Relaxed structures from a DFT study of Hg on Zn's site at the prismatic stacking fault on (11-20) in ZnO (P63mc)

They can include metastable forms and reference structures, such as a clean host or a free molecule. Learned potentials proposed many of the starting structures, and made any amorphous part.

A guest at one site (HgO120Zn119), relaxed in r2SCAN:
240
Lattice="10.4233 0 0 0 11.2085 0 -2.6058 0 24.4823" pbc="T T T"
Zn 0.001 0.924 0.721
O 3.23 0.939 0.703
O 8.453 0.922 0.725
O 0.633 4.673 0.707
Zn 2.608 4.674 0.709
O 5.842 4.694 0.741
Zn 7.816 4.674 0.707
Zn 0.001 6.539 0.704
O 3.228 6.543 0.706
Zn 5.205 6.545 0.732
O 8.45 6.541 0.707
O 0.637 10.27 0.704
Zn 2.613 10.275 0.696
O 5.828 10.271 0.704
Zn 7.809 10.272 0.704
Zn 5.208 0.933 0.766
O 0.633 1.868 2.328
Zn 2.608 1.869 2.33
Zn 7.815 1.867 2.329
Zn 0 3.734 2.319
O 3.236 3.735 2.321
Zn 5.216 3.732 2.336
O 8.447 3.734 2.32
O 0.626 7.474 2.32
Zn 2.602 7.478 2.322
O 5.842 7.483 2.337
Zn 7.82 7.474 2.321
Zn -0.004 9.341 2.32
O 3.234 9.344 2.318
Zn 5.211 9.345 2.333
O 8.443 9.342 2.323
O 5.84 1.869 2.375
Zn 0 0.932 3.941
O 3.231 0.932 3.944
O 8.448 0.934 3.946
O 0.629 4.669 3.935
Zn 2.606 4.673 3.936
O 5.842 4.673 3.95
Zn 7.818 4.671 3.936
Zn 0 6.535 3.935
O 3.234 6.54 3.934
Zn 5.212 6.537 3.944
O 8.446 6.538 3.937
O 0.626 10.272 3.937
Zn 2.602 10.274 3.936
O 5.841 10.273 3.948
Zn 7.819 10.277 3.94
Zn 5.208 0.927 3.974
O 0.628 1.866 5.557
Zn 2.604 1.873 5.557
O 5.843 1.869 5.577
Zn 7.819 1.873 5.558
Zn 0.001 3.733 5.551
O 3.235 3.739 5.552
Zn 5.213 3.733 5.56
O 8.447 3.739 5.554
O 0.629 7.468 5.552
Zn 2.605 7.475 5.551
O 5.841 7.469 5.56
Zn 7.818 7.474 5.553
Zn -0.001 9.334 5.552
O 3.234 9.341 5.552
Zn 5.211 9.332 5.56
O 8.446 9.341 5.556
Zn -0.001 0.921 7.165
O 3.235 0.939 7.168
Zn 5.21 0.92 7.178
O 8.448 0.939 7.172
O 0.631 4.662 7.167
Zn 2.605 4.681 7.163
O 5.843 4.663 7.175
Zn 7.817 4.681 7.165
Zn -0.001 6.526 7.163
O 3.236 6.544 7.165
Zn 5.211 6.525 7.168
O 8.448 6.544 7.168
O 0.63 10.266 7.167
Zn 2.605 10.284 7.162
O 5.842 10.266 7.173
Zn 7.817 10.284 7.165
O 0.64 1.859 8.778
Zn 2.615 1.878 8.79
O 5.854 1.86 8.785
Zn 7.829 1.878 8.795
Zn 0.01 3.726 8.792
O 3.247 3.743 8.776
Zn 5.222 3.725 8.797
O 8.459 3.744 8.779
O 0.641 7.463 8.776
Zn 2.615 7.48 8.789
O 5.854 7.462 8.78
Zn 7.828 7.481 8.793
Zn 0.01 9.329 8.791
O 3.247 9.346 8.774
Zn 5.222 9.327 8.796
O 8.459 9.347 8.778
Zn 0.028 0.964 10.374
O 3.272 0.988 10.375
Zn 5.241 0.964 10.379
O 8.483 0.99 10.384
O 0.665 4.611 10.383
Zn 2.635 4.637 10.373
O 5.878 4.61 10.386
Zn 7.847 4.637 10.377
Zn 0.029 6.571 10.376
O 3.271 6.598 10.38
Zn 5.241 6.57 10.379
O 8.483 6.597 10.385
O 0.665 10.212 10.383
Zn 2.634 10.236 10.372
O 5.877 10.211 10.385
Zn 7.846 10.238 10.377
O 0.664 0.992 12.242
Zn 2.633 0.966 12.238
O 5.878 0.99 12.245
O 3.272 4.612 12.24
O 8.483 4.611 12.246
O 0.665 6.598 12.244
Zn 2.635 6.571 12.247
O 5.878 6.598 12.246
O 3.27 10.213 12.24
O 8.483 10.213 12.246
Zn 7.847 0.965 12.251
Zn 0.029 4.638 12.251
Zn 5.241 4.637 12.254
Zn 7.847 6.571 12.253
Zn 0.029 10.24 12.251
Zn 5.24 10.238 12.253
Zn 0.008 1.88 13.83
O 3.249 1.864 13.829
Zn 5.224 1.879 13.833
O 8.458 1.861 13.848
Zn 2.617 3.728 13.829
Zn 7.829 3.727 13.838
Zn 0.01 7.481 13.836
O 3.248 7.463 13.845
Zn 5.223 7.481 13.838
Zn 2.615 9.327 13.828
Zn 7.828 9.328 13.837
O 0.641 3.745 13.851
O 5.854 3.745 13.852
O 8.459 7.462 13.853
O 0.64 9.348 13.851
O 5.853 9.347 13.851
Zn 2.601 0.918 15.428
O 3.238 4.667 15.449
O 0.627 0.939 15.453
O 5.845 0.941 15.454
Zn 7.818 0.923 15.46
Zn 0 4.682 15.465
Zn 5.212 4.68 15.467
O 8.449 4.662 15.463
O 0.63 6.547 15.463
Zn 2.606 6.528 15.458
O 5.843 6.544 15.462
Zn 7.817 6.526 15.467
Zn -0.004 10.284 15.464
O 3.237 10.267 15.45
Zn 5.213 10.287 15.463
O 8.446 10.266 15.462
O 3.235 1.866 17.022
Zn 0.003 1.873 17.067
Zn 5.209 1.87 17.07
O 8.451 1.865 17.07
O 0.631 3.738 17.075
Zn 2.611 3.729 17.063
O 5.841 3.737 17.078
Zn 7.818 3.731 17.079
Zn -0.003 7.482 17.074
O 3.237 7.481 17.061
Zn 5.215 7.477 17.077
O 8.444 7.472 17.077
O 0.629 9.347 17.078
Zn 2.606 9.342 17.064
O 5.838 9.345 17.075
Zn 7.815 9.338 17.078
Zn 2.602 0.932 18.632
O 0.624 0.94 18.694
O 5.848 0.923 18.674
Zn 7.818 0.923 18.678
O -1.973 4.672 18.691
Zn 0.002 4.676 18.688
O 3.236 4.693 18.657
Zn 5.21 4.676 18.692
O 0.623 6.544 18.691
Zn 2.599 6.544 18.666
O 5.844 6.542 18.692
Zn 7.819 6.537 18.694
O -1.969 10.268 18.694
Zn 0.007 10.276 18.701
O 3.223 10.27 18.694
Zn 5.203 10.273 18.695
O 3.321 1.982 20.111
O -2.033 1.878 20.3
Zn -0.055 1.893 20.278
Zn 5.277 1.883 20.295
O 0.625 3.74 20.312
Zn 2.604 3.79 20.286
O 5.848 3.767 20.319
Zn 7.819 3.761 20.318
O 3.234 7.427 20.299
O -1.974 7.461 20.317
Zn 0.001 7.461 20.318
Zn 5.209 7.465 20.314
O 0.624 9.336 20.321
Zn 2.602 9.291 20.287
O 5.847 9.329 20.295
Zn 7.817 9.326 20.3
O 0.352 0.936 21.94
Hg 2.595 0.941 21.94
O 5.825 0.936 21.94
Zn 7.832 0.934 21.94
O -1.968 4.676 21.94
Zn 0.009 4.668 21.94
O 3.224 4.662 21.94
Zn 5.204 4.676 21.941
O 0.633 6.538 21.94
Zn 2.612 6.54 21.94
O 5.837 6.546 21.94
Zn 7.814 6.541 21.94
O 3.319 10.04 21.94
Zn -0.056 10.227 21.94
Zn 5.275 10.246 21.94
O -2.033 10.25 21.94
O -2.033 1.878 23.58
Zn -0.055 1.892 23.602
Zn 5.276 1.883 23.586
O 0.625 3.74 23.567
Zn 2.604 3.791 23.595
O 5.848 3.767 23.562
Zn 7.819 3.762 23.563
O 3.234 7.427 23.582
O -1.974 7.462 23.563
Zn 0.001 7.461 23.562
Zn 5.209 7.465 23.567
O 0.624 9.335 23.558
Zn 2.602 9.291 23.593
O 5.846 9.328 23.586
Zn 7.817 9.326 23.58
O 3.321 1.982 23.769

A guest at one site (HgO120Zn119), relaxed in r2SCAN:
240
Lattice="10.4233 0 0 0 11.2085 0 -2.6058 0 24.4823" pbc="T T T"
Zn 0.001 0.921 0.717
O 3.231 0.93 0.695
Zn 5.209 0.885 0.73
O 8.453 0.923 0.722
O 0.574 4.682 0.717
Zn 2.551 4.696 0.739
Zn 7.883 4.686 0.723
O 3.232 6.543 0.704
Zn 0.002 6.565 0.699
Zn 5.211 6.594 0.731
O 8.455 6.57 0.699
O 5.841 10.23 0.718
O 0.633 10.265 0.7
Zn 2.608 10.264 0.698
Zn 7.816 10.268 0.704
O 5.928 4.785 0.906
O 0.638 1.864 2.323
Zn 2.614 1.869 2.315
O 5.83 1.866 2.323
Zn 7.81 1.867 2.323
Zn 0.002 3.727 2.34
O 3.231 3.742 2.322
O 8.455 3.725 2.344
O 0.634 7.476 2.326
Zn 2.609 7.478 2.328
Zn 7.817 7.478 2.326
Zn 0.002 9.341 2.323
O 3.23 9.346 2.325
O 8.451 9.344 2.326
Zn 5.209 3.736 2.385
O 5.843 7.497 2.36
Zn 5.206 9.348 2.351
Zn -0.002 0.935 3.939
O 3.236 0.94 3.937
O 8.445 0.938 3.943
O 0.634 4.67 3.947
Zn 2.61 4.674 3.949
Zn 7.816 4.671 3.948
Zn 0.001 6.536 3.938
O 3.238 6.539 3.94
O 8.448 6.538 3.939
O 0.628 10.277 3.94
Zn 2.603 10.282 3.941
Zn 7.822 10.278 3.94
Zn 5.213 0.939 3.952
O 5.842 4.671 3.994
Zn 5.218 6.534 3.955
O 5.844 10.285 3.956
O 0.628 1.865 5.557
Zn 2.604 1.871 5.556
O 5.843 1.866 5.568
Zn 7.821 1.874 5.56
Zn 0.002 3.733 5.561
O 3.233 3.737 5.563
Zn 5.209 3.728 5.593
O 8.45 3.739 5.566
O 0.631 7.47 5.555
Zn 2.608 7.478 5.555
O 5.844 7.474 5.569
Zn 7.82 7.476 5.555
Zn 0.002 9.336 5.554
O 3.236 9.345 5.554
Zn 5.214 9.338 5.564
O 8.448 9.343 5.557
Zn 0 0.922 7.167
O 3.237 0.94 7.17
Zn 5.212 0.92 7.175
O 8.449 0.94 7.174
O 0.631 4.665 7.175
Zn 2.605 4.684 7.172
O 5.846 4.667 7.195
Zn 7.82 4.683 7.173
Zn 0.001 6.529 7.166
O 3.238 6.546 7.17
Zn 5.214 6.529 7.175
O 8.45 6.547 7.172
O 0.632 10.267 7.17
Zn 2.606 10.285 7.166
O 5.844 10.267 7.178
Zn 7.819 10.285 7.168
O 0.642 1.859 8.781
Zn 2.617 1.877 8.795
O 5.854 1.859 8.786
Zn 7.83 1.878 8.798
Zn 0.012 3.725 8.798
O 3.248 3.743 8.781
Zn 5.222 3.723 8.81
O 8.461 3.743 8.785
O 0.643 7.465 8.78
Zn 2.618 7.484 8.795
O 5.856 7.465 8.788
Zn 7.83 7.483 8.797
Zn 0.012 9.331 8.795
O 3.249 9.349 8.779
Zn 5.224 9.33 8.801
O 8.461 9.349 8.782
Zn 0.03 0.967 10.38
O 3.273 0.992 10.385
Zn 5.242 0.965 10.383
O 8.484 0.993 10.389
O 0.666 4.612 10.387
Zn 2.635 4.639 10.377
O 5.881 4.611 10.394
Zn 7.849 4.638 10.382
Zn 0.031 6.573 10.379
O 3.273 6.599 10.384
Zn 5.243 6.572 10.384
O 8.485 6.599 10.389
O 0.667 10.215 10.387
Zn 2.636 10.24 10.378
O 5.879 10.214 10.391
Zn 7.849 10.241 10.381
O 0.667 0.993 12.248
O 3.274 4.612 12.242
O 8.485 4.612 12.25
O 0.667 6.599 12.248
O 3.273 10.214 12.245
O 8.485 10.214 12.25
Zn 2.636 0.965 12.252
O 5.879 0.992 12.251
Zn 7.848 0.966 12.257
Zn 0.03 4.639 12.254
Zn 5.243 4.638 12.26
Zn 2.637 6.572 12.252
O 5.879 6.599 12.252
Zn 7.848 6.572 12.257
Zn 0.03 10.241 12.255
Zn 5.243 10.24 12.258
Zn 0.011 1.877 13.839
O 3.248 1.859 13.85
Zn 5.224 1.878 13.841
Zn 2.616 3.723 13.826
Zn 7.83 3.725 13.839
Zn 0.012 7.483 13.839
O 3.249 7.466 13.849
Zn 5.224 7.484 13.842
Zn 2.617 9.33 13.835
Zn 7.83 9.33 13.841
O 8.46 1.859 13.856
O 0.641 3.743 13.852
O 5.856 3.743 13.854
O 8.461 7.465 13.856
O 0.642 9.349 13.855
O 5.855 9.349 13.857
O 3.24 4.667 15.442
O 0.631 0.941 15.465
Zn 2.606 0.92 15.461
O 5.844 0.94 15.464
Zn 7.818 0.922 15.469
Zn -0.001 4.684 15.462
Zn 5.214 4.683 15.465
O 8.449 4.665 15.462
O 0.632 6.547 15.464
Zn 2.607 6.529 15.461
O 5.845 6.547 15.466
Zn 7.819 6.529 15.47
Zn 0.001 10.285 15.468
O 3.238 10.267 15.458
Zn 5.213 10.285 15.47
O 8.449 10.267 15.466
Zn 2.603 3.728 17.043
Zn -0.001 1.871 17.079
O 3.237 1.866 17.068
Zn 5.215 1.874 17.078
O 8.446 1.865 17.08
O 0.627 3.737 17.071
O 5.844 3.739 17.072
Zn 7.82 3.733 17.075
Zn 0.003 7.478 17.08
O 3.238 7.474 17.067
Zn 5.215 7.476 17.082
O 8.449 7.47 17.081
O 0.63 9.345 17.081
Zn 2.608 9.338 17.072
O 5.843 9.343 17.08
Zn 7.819 9.336 17.082
O 3.236 4.671 18.642
O 0.63 0.94 18.698
Zn 2.607 0.938 18.684
O 5.839 0.938 18.695
Zn 7.816 0.934 18.697
O -1.971 4.67 18.69
Zn 0.004 4.673 18.686
Zn 5.21 4.671 18.69
O 0.632 6.539 18.695
Zn 2.612 6.534 18.682
O 5.842 6.538 18.698
Zn 7.819 6.536 18.699
O -1.978 10.277 18.697
Zn -0.002 10.282 18.694
O 3.238 10.285 18.68
Zn 5.216 10.278 18.697
O -1.968 1.864 20.313
Zn 0.008 1.869 20.32
O 3.224 1.866 20.313
Zn 5.205 1.867 20.314
O 0.625 3.742 20.313
Zn 2.603 3.736 20.252
O 5.849 3.725 20.293
Zn 7.819 3.727 20.297
O -1.972 7.476 20.31
Zn 0.004 7.478 20.307
O 3.237 7.497 20.276
Zn 5.211 7.478 20.311
O 0.624 9.346 20.31
Zn 2.601 9.348 20.285
O 5.845 9.344 20.311
Zn 7.82 9.341 20.313
O 3.322 4.785 21.731
O 0.625 0.93 21.94
Zn 2.603 0.885 21.906
O 5.848 0.923 21.914
Zn 7.818 0.921 21.919
O -2.032 4.682 21.919
Zn -0.054 4.695 21.896
Zn 5.277 4.686 21.914
O 0.626 6.543 21.932
Zn 2.605 6.593 21.905
O 5.849 6.57 21.938
Zn 7.82 6.565 21.937
O 3.235 10.23 21.918
O -1.973 10.265 21.937
Zn 0.003 10.264 21.937
Zn 5.211 10.268 21.933
O 3.32 1.635 23.559
O -2.032 1.845 23.559
Zn -0.055 1.821 23.559
Zn 5.276 1.841 23.56
O 0.352 3.739 23.559
Hg 2.594 3.744 23.56
O 5.827 3.739 23.56
Zn 7.833 3.738 23.559
O -1.967 7.479 23.559
Zn 0.01 7.471 23.559
O 3.225 7.465 23.559
Zn 5.206 7.479 23.56
O 0.634 9.341 23.559
Zn 2.614 9.343 23.559
O 5.838 9.349 23.56
Zn 7.816 9.344 23.559
